Relaxed structures: Fm-3m LiCl(100) on Pnnm FeSe2(010)

4 cells of LiCl(100) on 3 of FeSe2(010), with [011] along [001]; the film is strained by −0.4% and −0.6% in the plane and +0.6% along its normal. The learned potential PET-MAD placed the film on the substrate, for up to three pairs of terminations. DFT then relaxed up to 6 Å on each side of the interface, with the rest of the substrate held and the rest of the film rigid, and the same atoms of each slab alone.

The interface (32 Cl, 24 Fe, 32 Li and 48 Se atoms), relaxed in r2SCAN+rVV10:
136
Lattice="3.5716 0 0 0 14.3111 0 0 0 56" pbc="T T F"
Se 3.571 3.744 6.911
Se 3.571 8.515 6.911
Se 3.571 13.285 6.911
Fe 1.784 2.478 7.812
Fe 1.784 7.248 7.812
Fe 1.784 12.019 7.812
Se 3.57 1.02 8.388
Se 3.57 5.791 8.388
Se 3.57 10.561 8.388
Se 1.784 3.416 9.82
Se 1.784 8.186 9.82
Se 1.784 12.956 9.82
Fe 3.57 4.764 10.573
Fe 3.57 9.534 10.573
Fe 3.57 14.305 10.573
Se 1.784 1.367 11.321
Se 1.784 6.138 11.321
Se 1.784 10.908 11.321
Se 0 3.752 12.69
Se 0 8.523 12.69
Se 0 13.293 12.69
Fe 1.786 2.385 13.44
Fe 1.786 7.156 13.44
Fe 1.786 11.926 13.44
Se 0 1.018 14.19
Se 0 5.788 14.19
Se 0 10.559 14.19
Se 1.786 3.403 15.562
Se 1.786 8.174 15.562
Se 1.786 12.944 15.562
Fe 0 0 16.312
Fe 0 4.77 16.312
Fe 0 9.541 16.312
Se 1.786 1.367 17.063
Se 1.786 6.137 17.063
Se 1.786 10.908 17.063
Se 0 3.752 18.435
Se 0 8.523 18.435
Se 0 13.293 18.435
Fe 1.786 2.385 19.185
Fe 1.786 7.156 19.185
Fe 1.786 11.926 19.185
Se 0 1.018 19.935
Se 0 5.788 19.935
Se 0 10.559 19.935
Se 1.786 3.403 21.307
Se 1.786 8.174 21.307
Se 1.786 12.944 21.307
Fe 0 0 22.057
Fe 0 4.77 22.057
Fe 0 9.541 22.057
Se 1.786 1.367 22.808
Se 1.786 6.137 22.808
Se 1.786 10.908 22.808
Se 0 3.752 24.172
Se 0 8.533 24.188
Se 0 13.279 24.164
Fe 1.786 2.382 24.929
Fe 1.786 7.165 24.942
Fe 1.786 11.915 24.917
Se 0 1.028 25.653
Se 0.001 5.809 25.658
Se 0.001 10.559 25.68
Se 1.786 12.954 27.043
Se 1.787 3.423 27.07
Se 1.787 8.211 27.122
Fe 0.001 0.064 27.678
Fe 0.001 4.826 27.679
Fe 0.001 9.626 27.799
Se 1.787 1.305 28.523
Se 1.787 6.111 28.515
Se 1.787 11.027 28.529
Cl 0.002 8.984 30.152
Li 1.788 7.463 30.788
Li 1.79 11.778 31.012
Cl 0.004 13.35 31.038
Li 1.79 0.921 31.222
Cl 0.004 2.568 31.395
Cl 0.003 5.913 31.534
Li 1.789 4.264 31.558
Cl 1.79 11.357 33.524
Li 0.004 13.236 33.626
Cl 1.79 0.63 33.808
Li 0.004 2.482 33.834
Cl 1.79 7.908 33.815
Li 0.004 6.072 33.871
Li 0.004 9.564 33.876
Cl 1.79 4.234 33.978
Li 1.79 0.676 36.375
Cl 0.004 2.465 36.375
Li 1.79 4.253 36.375
Cl 0.004 6.042 36.375
Li 1.79 7.831 36.375
Cl 0.004 9.62 36.375
Li 1.79 11.409 36.375
Cl 0.004 13.198 36.375
Cl 1.79 0.676 38.931
Li 0.004 2.465 38.931
Cl 1.79 4.253 38.931
Li 0.004 6.042 38.931
Cl 1.79 7.831 38.931
Li 0.004 9.62 38.931
Cl 1.79 11.409 38.931
Li 0.004 13.198 38.931
Li 1.79 0.676 41.487
Cl 0.004 2.465 41.487
Li 1.79 4.253 41.487
Cl 0.004 6.042 41.487
Li 1.79 7.831 41.487
Cl 0.004 9.62 41.487
Li 1.79 11.409 41.487
Cl 0.004 13.198 41.487
Cl 1.79 0.676 44.043
Li 0.004 2.465 44.043
Cl 1.79 4.253 44.043
Li 0.004 6.042 44.043
Cl 1.79 7.831 44.043
Li 0.004 9.62 44.043
Cl 1.79 11.409 44.043
Li 0.004 13.198 44.043
Li 1.798 0.681 46.638
Cl 0.004 2.462 46.571
Li 1.798 4.259 46.638
Cl 0.004 6.04 46.571
Li 1.798 7.837 46.638
Cl 0.004 9.618 46.571
Li 1.798 11.415 46.638
Cl 0.004 13.196 46.571
Li 0.007 2.467 49.008
Li 0.007 6.045 49.008
Li 0.007 9.623 49.008
Li 0.007 13.201 49.008
Cl 1.793 0.673 49.185
Cl 1.793 4.251 49.185
Cl 1.793 7.829 49.185
Cl 1.793 11.406 49.185

The strained slab of Fm-3m LiCl(100) alone (32 Cl and 32 Li atoms), relaxed in r2SCAN+rVV10:
64
Lattice="3.5716 0 0 0 14.3111 0 0 0 32" pbc="T T F"
Cl 0.01 2.467 7.025
Cl 0.013 6.043 7.027
Cl 3.571 9.622 7.022
Cl 0.016 13.201 7.026
Li 1.794 0.685 7.211
Li 1.801 4.266 7.209
Li 1.794 7.84 7.215
Li 1.776 11.423 7.212
Li 0.003 9.632 9.55
Cl 1.797 0.68 9.636
Li 0.003 2.473 9.561
Cl 1.794 4.258 9.639
Li 0.004 6.047 9.565
Cl 1.796 7.838 9.64
Cl 1.793 11.415 9.639
Li 0.015 13.21 9.561
Li 1.793 0.682 12.168
Cl 0.008 2.471 12.168
Li 1.793 4.26 12.168
Cl 0.008 6.049 12.168
Li 1.793 7.838 12.168
Cl 0.008 9.627 12.168
Li 1.793 11.416 12.168
Cl 0.008 13.204 12.168
Cl 1.793 0.682 14.724
Li 0.008 2.471 14.724
Cl 1.793 4.26 14.724
Li 0.008 6.049 14.724
Cl 1.793 7.838 14.724
Li 0.008 9.627 14.724
Cl 1.793 11.416 14.724
Li 0.008 13.204 14.724
Li 1.793 0.682 17.28
Cl 0.008 2.471 17.28
Li 1.793 4.26 17.28
Cl 0.008 6.049 17.28
Li 1.793 7.838 17.28
Cl 0.008 9.627 17.28
Li 1.793 11.416 17.28
Cl 0.008 13.204 17.28
Cl 1.793 0.682 19.836
Li 0.008 2.471 19.836
Cl 1.793 4.26 19.836
Li 0.008 6.049 19.836
Cl 1.793 7.838 19.836
Li 0.008 9.627 19.836
Cl 1.793 11.416 19.836
Li 0.008 13.204 19.836
Li 1.801 0.688 22.431
Cl 0.008 2.469 22.364
Li 1.801 4.266 22.431
Cl 0.008 6.046 22.364
Li 1.801 7.843 22.431
Cl 0.008 9.624 22.364
Li 1.801 11.421 22.431
Cl 0.008 13.202 22.364
Li 0.01 2.474 24.801
Li 0.01 6.051 24.801
Li 0.01 9.629 24.801
Li 0.01 13.207 24.801
Cl 1.796 0.68 24.978
Cl 1.796 4.257 24.978
Cl 1.796 7.835 24.978
Cl 1.796 11.413 24.978
